Relaxed structures: R-3m PdCoO2(0001) on R-3c TeO3(0001)

6 cells of PdCoO2(0001) on 2 of TeO3(0001), with [10-10] along [2-1-10]; the film is strained by +0.1% and +0.1% in the plane and +0.2% along its normal. The learned potential PET-MAD placed the film on the substrate, for up to three pairs of terminations. DFT then relaxed up to 6 Å on each side of the interface, with the rest of the substrate held and the rest of the film rigid, and the same atoms of each slab alone.

The interface (12 Co, 78 O, 12 Pd and 18 Te atoms), relaxed in r2SCAN+rVV10:
120
Lattice="2.4415 4.2288 0 -7.3246 4.2288 0 0 0 44.8" pbc="T T F"
Te -7.183 4.37 7.235
O -1.114 6.045 7.722
O -2.249 2.693 7.803
O -4.383 4.519 7.837
O 0.869 4.332 8.072
O 0.692 1.657 8.217
O -4.083 7.137 8.185
Te -4.862 5.625 9.203
Te -2.439 1.42 9.252
O -0.762 4.172 10.193
O -0.863 1.478 10.328
O -3.299 2.752 10.32
O -3.246 5.713 10.262
O -5.703 6.983 10.346
O -5.623 4.278 10.393
Te 0.024 2.825 11.42
Te -2.454 7.053 11.414
O 0.716 1.417 12.52
O -1.571 2.915 12.483
O -4.019 4.15 12.51
O 0.851 4.175 12.497
O -1.724 5.635 12.495
O -4.028 7.117 12.522
Te 0 0 13.612
Te -2.442 4.229 13.612
O -0.877 1.299 14.699
O -3.128 2.819 14.699
O -5.761 4.339 14.699
O -0.878 4.339 14.699
O -3.319 5.528 14.699
O -5.57 7.048 14.699
Te -2.442 1.41 15.786
Te -4.883 5.638 15.786
O 0.877 1.52 16.872
O -1.564 2.709 16.872
O -4.197 4.229 16.872
O 0.686 4.229 16.872
O -1.564 5.749 16.872
O -4.005 6.938 16.872
Te -4.883 2.819 17.959
Te 0 2.819 17.959
O -0.687 1.41 19.046
O -3.319 2.929 19.046
O 1.564 2.929 19.046
O -5.761 4.119 19.046
O -0.878 4.119 19.046
O -3.128 5.638 19.046
Te 0 0 20.132
Te -2.442 4.229 20.132
O -6.506 5.585 21.216
O -4.167 7.053 21.224
O -1.776 2.855 21.311
O -4.024 4.321 21.291
O 0.907 4.304 21.256
O -1.562 5.47 21.323
Te -4.944 5.658 22.272
Te -2.373 1.375 22.389
O -5.652 6.988 23.448
O -5.723 4.332 23.458
O -3.442 5.814 23.465
O -0.825 1.572 23.584
O -3.576 2.542 23.639
O -0.447 4.122 23.59
Te -2.355 4.104 24.708
Te -2.825 7.199 24.712
Te 0.317 2.627 24.787
O -1.528 2.771 25.828
O -4.069 4.056 25.83
O -1.908 5.657 25.843
O -4.255 7.022 25.849
O 0.757 4.113 25.852
O -6.491 5.44 25.856
Pd 0.761 1.329 27.84
Pd 0.757 4.103 27.822
Pd -4.132 7.005 27.844
Pd -1.654 2.749 27.86
Pd -4.119 4.152 27.869
Pd -1.742 5.599 27.862
O 0.747 1.336 29.836
O -1.696 2.741 29.843
O 0.75 4.158 29.829
O -1.688 5.566 29.844
O -4.135 6.978 29.836
O -4.136 4.161 29.851
Co -0.879 1.334 30.796
Co -3.32 2.747 30.802
Co 1.561 2.748 30.793
Co -5.765 4.159 30.8
Co -0.875 4.154 30.795
Co -3.32 5.569 30.799
O -0.064 2.746 31.755
O -2.505 4.158 31.757
O 2.374 4.155 31.755
O -4.949 5.569 31.756
O -0.064 5.564 31.756
O -2.507 6.978 31.758
Pd -0.065 2.747 33.757
Pd -2.507 4.156 33.757
Pd 2.376 4.156 33.757
Pd -4.948 5.566 33.757
Pd -0.065 5.566 33.757
Pd -2.507 6.975 33.757
O -0.064 2.747 35.721
O -2.506 4.157 35.721
O 2.377 4.157 35.721
O -4.947 5.566 35.721
O -0.064 5.566 35.721
O -2.506 6.976 35.721
Co 0.749 1.337 36.705
Co -1.693 2.747 36.705
Co -4.134 4.156 36.705
Co 0.749 4.156 36.705
Co -1.693 5.566 36.705
Co -4.134 6.976 36.705
O -0.88 1.337 37.569
O -3.321 2.746 37.569
O 1.562 2.746 37.569
O -5.763 4.156 37.569
O -0.88 4.156 37.569
O -3.321 5.566 37.569

The strained slab of R-3m PdCoO2(0001) alone (12 Co, 24 O and 12 Pd atoms), relaxed in r2SCAN+rVV10:
48
Lattice="2.4415 4.2288 0 -7.3246 4.2288 0 0 0 23.04" pbc="T T F"
Pd 0.745 1.347 6.622
Pd -1.696 2.756 6.622
Pd -4.138 4.166 6.622
Pd 0.745 4.166 6.622
Pd -1.696 5.576 6.622
Pd -4.138 6.985 6.622
O 0.737 1.336 8.671
O -1.704 2.745 8.671
O -4.146 4.155 8.671
O 0.737 4.155 8.671
O -1.705 5.564 8.671
O -4.146 6.974 8.671
Co -0.891 1.336 9.627
Co -3.332 2.745 9.627
Co 1.551 2.745 9.628
Co -5.774 4.155 9.627
Co -0.891 4.155 9.628
Co -3.332 5.565 9.628
O -0.077 2.745 10.59
O -2.518 4.155 10.59
O 2.365 4.156 10.59
O -4.96 5.565 10.59
O -0.076 5.565 10.59
O -2.518 6.975 10.59
Pd -0.076 2.746 12.591
Pd -2.517 4.156 12.591
Pd 2.366 4.156 12.591
Pd -4.959 5.565 12.591
Pd -0.076 5.565 12.591
Pd -2.517 6.975 12.591
O -0.075 2.747 14.554
O -2.516 4.157 14.554
O 2.367 4.157 14.554
O -4.958 5.566 14.554
O -0.075 5.566 14.554
O -2.516 6.976 14.554
Co 0.738 1.337 15.539
Co -1.703 2.746 15.539
Co -4.145 4.156 15.539
Co 0.738 4.156 15.539
Co -1.703 5.566 15.539
Co -4.145 6.975 15.539
O -0.89 1.336 16.403
O -3.332 2.746 16.403
O 1.551 2.746 16.403
O -5.773 4.155 16.403
O -0.89 4.155 16.403
O -3.332 5.565 16.403

The interface (12 Co, 78 O, 12 Pd and 18 Te atoms), relaxed in r2SCAN+rVV10:
120
Lattice="2.4415 4.2288 0 -7.3246 4.2288 0 0 0 44.8" pbc="T T F"
O -3 1.966 6.562
O 0.351 1.129 6.934
O 1.716 4.545 7.13
Te -2.31 1.37 8.113
Te -5.026 5.646 8.097
O -5.611 4.107 9.043
O -0.688 4.101 8.968
O -3.314 5.719 9.122
O -3.275 2.679 9.183
O 1.573 2.761 9.228
O -0.813 1.506 9.296
Te -2.426 6.992 10.276
Te 0.011 2.85 10.371
O 0.746 1.42 11.409
O -1.587 2.915 11.391
O -4.025 4.127 11.357
O 0.855 4.203 11.394
O -1.706 5.593 11.37
O -4.025 7.141 11.362
Te -7.307 4.229 12.514
Te -2.459 4.228 12.512
O -0.877 1.299 13.599
O -3.128 2.819 13.599
O -5.761 4.339 13.599
O -0.878 4.339 13.599
O -3.319 5.528 13.599
O -5.57 7.048 13.599
Te -2.442 1.41 14.685
Te -4.883 5.638 14.685
O 0.877 1.52 15.772
O -1.564 2.709 15.772
O -4.197 4.229 15.772
O 0.686 4.229 15.772
O -1.564 5.749 15.772
O -4.005 6.938 15.772
Te -4.883 2.819 16.859
Te 0 2.819 16.859
O -0.687 1.41 17.946
O -3.319 2.929 17.946
O 1.564 2.929 17.946
O -5.761 4.119 17.946
O -0.878 4.119 17.946
O -3.128 5.638 17.946
Te 0 0 19.032
Te -2.442 4.229 19.032
O -1.755 2.819 20.119
O -4.005 4.339 20.119
O 0.878 4.339 20.119
O -6.447 5.528 20.119
O -1.564 5.528 20.119
O -4.197 7.048 20.119
Te -2.437 1.416 21.222
Te -4.889 5.629 21.212
O -0.851 1.503 22.315
O -3.355 2.737 22.288
O -0.686 4.216 22.266
O -3.341 5.701 22.341
O -5.607 4.243 22.354
O -5.718 6.931 22.35
Te 0.021 2.836 23.404
Te -2.475 7.029 23.406
O -1.632 2.9 24.36
O -1.664 5.609 24.444
O -4.081 4.079 24.625
O 0.785 4.09 24.584
O -3.993 7.132 24.618
O 0.629 1.481 24.671
Te -2.43 4.199 25.492
Te -7.28 4.248 25.744
O -2.865 5.533 26.735
O -2.147 2.817 26.823
O -5.642 4.613 26.81
Pd 1.538 4.625 28.302
Pd -5.729 6.028 28.443
Pd -3.198 2.123 28.539
Pd -0.971 3.318 28.515
Pd -5.67 3.526 28.552
Pd -3.132 5.025 28.6
O -0.846 0.542 30.483
O -3.289 1.947 30.533
O -5.713 3.34 30.537
O -0.8 3.374 30.511
O -5.721 6.214 30.491
O -3.275 4.787 30.554
Co -0.017 1.953 31.455
Co -2.453 3.364 31.478
Co -4.91 4.781 31.476
Co -0.006 4.774 31.47
Co -2.463 6.183 31.504
Co -4.913 7.601 31.464
O -1.639 1.955 32.429
O -4.083 3.375 32.439
O 0.796 3.365 32.429
O -6.537 4.779 32.428
O -1.638 4.766 32.442
O -4.102 6.189 32.44
Pd -1.647 1.957 34.433
Pd -4.088 3.366 34.433
Pd 0.795 3.366 34.433
Pd -6.53 4.776 34.433
Pd -1.647 4.776 34.433
Pd -4.088 6.185 34.433
O -1.646 1.957 36.396
O -4.087 3.367 36.396
O 0.796 3.367 36.396
O -6.529 4.777 36.396
O -1.646 4.777 36.396
O -4.087 6.186 36.396
Co -0.833 0.547 37.381
Co -3.274 1.957 37.381
Co -5.716 3.367 37.381
Co -0.833 3.367 37.381
Co -3.274 4.776 37.381
Co -5.716 6.186 37.381
O -0.02 1.956 38.245
O -2.461 3.366 38.245
O -4.903 4.776 38.245
O -0.02 4.776 38.245
O -2.461 6.185 38.245
O -4.903 7.595 38.245
